Relaxed point defects in Sr7W4O19 (C2/m)

Each is one defect in a periodic cell, named by the atoms that it adds and removes. Nearby atoms may have rearranged, and its site needn't be the most stable one. Unless it was free, the lattice is the bulk crystal's, which may come from another functional.

W in place of one O atom (O56Sr21W13, charge +7, atomic moments summing to 0.9 μB), loosely relaxed in r2SCAN:
90
Lattice="-1.4903 0 10.3351 6.8641 -8.3953 0.0038 6.8641 8.3953 0.0038" pbc="T T T"
O 6.856 -5.566 0.008
O 6.795 -0.037 0.046
O 6.899 5.565 0.062
Sr 2.717 -3.052 0.742
Sr 2.698 3.088 0.718
Sr 9.83 0.084 0.771
O 4.094 1.038 1.136
O 9.269 2.749 1.133
O 9.307 -2.771 1.193
O 4.843 -4.31 1.322
O 11.741 -1.598 1.271
O 12.026 1.306 1.375
O 5.054 4.019 1.394
O 5.181 -1.419 1.711
W 6.05 -5.538 1.768
W 6.616 -0.022 1.807
W 6.016 5.477 1.794
O 1.039 1.526 2.075
O 7.064 1.682 2.119
O 7.382 -4.126 2.182
O 7.168 7.298 2.17
O 7.686 4.469 2.295
O 7.918 -0.993 2.417
W 4.024 -0.047 2.51
O 2.706 -1.405 2.777
W 8.856 2.873 2.924
W 8.936 -2.958 2.971
W 1.329 0.057 3.041
O 9.68 1.304 3.371
O 2.991 3.966 3.425
Sr 11.796 -0.087 3.477
O 5.816 -5.714 3.611
O 3.151 -4.347 3.627
Sr 5.351 -3.114 3.606
O 5.533 0.221 3.637
Sr 5.304 2.929 3.643
O 5.744 5.57 3.638
O 9.987 -1.698 3.741
O 2.992 0.88 3.869
O 7.658 -2.826 4.401
O 7.654 2.847 4.417
O 0.452 0.181 4.561
Sr 8.15 -5.57 4.839
Sr 8.307 -0.109 4.84
Sr 8.13 5.43 4.752
Sr 4.175 -5.666 5.675
Sr 4.219 5.596 5.742
O 4.616 -2.732 5.886
Sr 4.225 0.046 5.92
O 11.418 0.014 5.882
O 4.637 2.812 5.957
O 6.567 -5.587 6.645
O 6.659 0.009 6.621
O 2.361 -1.439 6.741
O 6.618 5.671 6.677
O 9.218 -4.222 6.783
Sr 7.005 -2.81 6.839
O 9.214 1.354 6.795
Sr 7.037 2.785 6.84
O 9.237 4.22 6.787
O 9.231 -1.393 6.862
Sr 0.012 -0.014 6.946
O 2.366 1.455 6.852
W 3.407 -2.806 7.392
W 10.271 0.001 7.418
W 3.407 2.852 7.442
O 4.747 -6.926 8.069
O 4.737 -4.245 8.089
O 4.775 -1.297 8.083
O 4.784 1.334 8.127
O 4.739 4.335 8.109
O 4.787 7.001 8.103
W 6.161 -5.595 8.428
W 6.221 -0.002 8.375
W 6.185 5.619 8.456
O 7.243 -4.201 8.965
O 7.249 1.354 9.049
O 7.273 4.222 8.951
O 0.385 -1.423 9.134
O 7.234 -1.354 9.066
Sr 2.629 0.021 9.063
O 0.366 1.445 9.06
O 2.946 -2.717 9.178
O 9.794 0.04 9.2
O 2.958 2.829 9.216
Sr 9.539 2.796 9.235
Sr 9.508 -2.727 9.285
Sr 5.388 -2.871 10.196
Sr 12.11 0.005 10.191
Sr 5.435 2.884 10.173

W in place of one Sr atom (O57Sr20W13, charge +4), loosely relaxed in r2SCAN:
90
Lattice="-1.4903 0 10.3351 6.8641 -8.3953 0.0038 6.8641 8.3953 0.0038" pbc="T T T"
O 7.236 -5.87 0.069
Sr 6.92 -2.708 0.056
Sr 6.919 2.71 0.056
O 7.237 5.872 0.07
Sr 2.763 -2.926 0.975
Sr 9.63 0.001 1.031
Sr 2.762 2.927 0.973
O 5.098 -4.284 1.119
O 9.387 -2.768 1.127
O 2.526 0.002 1.056
O 9.387 2.77 1.127
O 5.098 4.286 1.119
O 11.947 -1.402 1.266
O 11.947 1.403 1.266
O 5.041 -1.379 1.401
O 5.041 1.382 1.401
W 6.145 -5.596 1.807
W 6.145 5.598 1.808
W 6.135 0.002 1.943
O 7.564 -4.281 2.178
O 7.571 -1.333 2.246
O 7.573 1.334 2.246
O 7.563 4.281 2.179
O 7.461 -7.079 2.516
O 7.463 7.08 2.515
W 2.024 0.001 2.779
W 8.877 -2.778 2.906
W 8.878 2.779 2.907
O 3.04 -4.205 3.488
Sr 5.24 -2.801 3.513
Sr 5.24 2.802 3.512
O 3.042 4.207 3.488
O 5.66 -5.517 3.584
O 9.962 -1.459 3.562
O 2.991 -1.334 3.581
Sr 12.255 0 3.561
O 2.991 1.336 3.581
O 9.963 1.461 3.562
O 5.66 5.52 3.585
O 5.73 0.001 3.73
O 7.666 -2.826 4.406
O 7.666 2.828 4.406
Sr 8.051 -5.567 4.653
Sr 8.187 0.001 4.716
Sr 8.052 5.571 4.656
O 0.746 0.004 5.04
Sr 4.04 -5.416 5.555
Sr 4.101 0 5.608
Sr 4.041 5.42 5.557
O 4.525 -2.802 5.98
O 4.524 2.804 5.979
O 12.381 0.002 6.44
O 6.306 -5.24 6.621
O 9.444 -1.283 6.6
O 6.525 0.001 6.649
O 9.445 1.285 6.598
O 6.305 5.239 6.622
O 2.192 -1.337 6.726
O 2.19 1.339 6.727
O 9.164 -4.291 6.845
Sr 7.026 -2.735 6.778
Sr 7.025 2.737 6.777
O 9.164 4.291 6.848
W 0.453 -0.002 6.893
W 3.274 -2.684 7.458
W 3.275 2.688 7.457
W 10.345 0.001 7.572
O 4.621 -1.315 8.104
O 4.621 1.316 8.103
O 0.232 -1.266 8.239
O 0.233 1.266 8.238
O 4.551 -6.861 8.291
O 4.55 6.865 8.293
W 5.959 -5.448 8.409
O 4.567 -4.203 8.373
O 4.567 4.207 8.373
W 5.959 5.451 8.409
W 6.124 0.001 8.456
O 7.184 -1.409 8.932
O 7.184 1.41 8.932
O 7.209 -4.273 8.992
O 7.208 4.274 8.993
O 9.484 0.002 9.12
O 2.668 -2.605 9.18
O 2.67 2.607 9.179
Sr 9.395 -2.79 9.42
Sr 9.395 2.79 9.422
Sr 2.845 0.001 9.552
Sr -1.473 0.002 10.317
O 5.376 0.001 10.334

W in place of one Sr atom (O57Sr20W13, charge +3, atomic moments summing to 0.9 μB), loosely relaxed in r2SCAN:
90
Lattice="-1.4903 0 10.3351 6.8641 -8.3953 0.0038 6.8641 8.3953 0.0038" pbc="T T T"
Sr 6.907 -2.74 0.027
Sr 6.906 2.742 0.027
O 7.193 -5.849 0.1
O 7.195 5.851 0.1
Sr 2.753 -2.921 0.971
Sr 9.609 0.001 1.005
Sr 2.753 2.922 0.971
O 5.074 -4.277 1.146
O 9.38 -2.773 1.134
O 2.521 0.001 1.057
O 9.381 2.775 1.134
O 5.074 4.28 1.146
O 11.927 -1.4 1.28
O 11.926 1.402 1.281
O 5.024 -1.38 1.385
O 5.025 1.383 1.386
W 6.131 -5.598 1.808
W 6.131 5.6 1.808
W 6.119 0.001 1.917
O 7.545 -4.267 2.195
O 7.555 -1.339 2.244
O 7.557 1.338 2.243
O 7.543 4.266 2.195
O 7.465 -7.074 2.501
O 7.467 7.074 2.5
W 2.015 0.001 2.785
W 8.866 -2.779 2.914
W 8.867 2.78 2.915
O 3.032 -4.208 3.499
Sr 5.241 -2.806 3.504
Sr 12.233 0.001 3.549
Sr 5.241 2.808 3.505
O 3.033 4.21 3.5
O 5.664 -5.532 3.6
O 9.949 -1.456 3.571
O 2.993 -1.336 3.576
O 2.993 1.337 3.576
O 9.949 1.457 3.571
O 5.664 5.534 3.6
O 5.721 0.001 3.713
O 7.652 -2.817 4.418
O 7.652 2.817 4.418
Sr 8.058 -5.574 4.667
Sr 8.168 0.001 4.712
Sr 8.058 5.576 4.667
O 0.781 0.001 4.953
Sr 4.055 -5.425 5.572
Sr 4.106 0.001 5.611
Sr 4.055 5.427 5.573
O 4.533 -2.793 5.962
O 4.534 2.797 5.962
O 12.338 0.002 6.381
O 6.347 -5.289 6.613
O 9.429 -1.283 6.593
O 9.43 1.285 6.592
O 6.346 5.291 6.612
O 6.536 0.001 6.653
O 9.168 -4.284 6.839
Sr 7.009 -2.76 6.798
O 2.219 -1.338 6.763
W 0.43 0.001 6.782
O 2.22 1.342 6.763
Sr 7.009 2.761 6.798
O 9.168 4.286 6.84
W 3.301 -2.706 7.458
W 3.302 2.709 7.458
W 10.33 0.001 7.568
O 4.651 -1.321 8.103
O 4.651 1.324 8.103
O 4.531 -6.856 8.284
O 4.608 -4.221 8.323
O 0.215 -1.237 8.342
O 0.216 1.239 8.341
O 4.607 4.226 8.324
O 4.531 6.859 8.284
W 6.027 -5.523 8.403
W 6.028 5.525 8.402
W 6.127 0.001 8.46
O 7.199 -1.405 8.946
O 7.2 1.406 8.946
O 7.227 -4.305 9.014
O 7.227 4.306 9.013
O 9.488 0.002 9.124
O 2.717 -2.636 9.19
O 2.719 2.64 9.19
Sr 9.417 -2.812 9.415
Sr 9.417 2.815 9.415
Sr 2.781 0.001 9.494
Sr -1.459 0.001 10.301
O 5.376 0 10.334
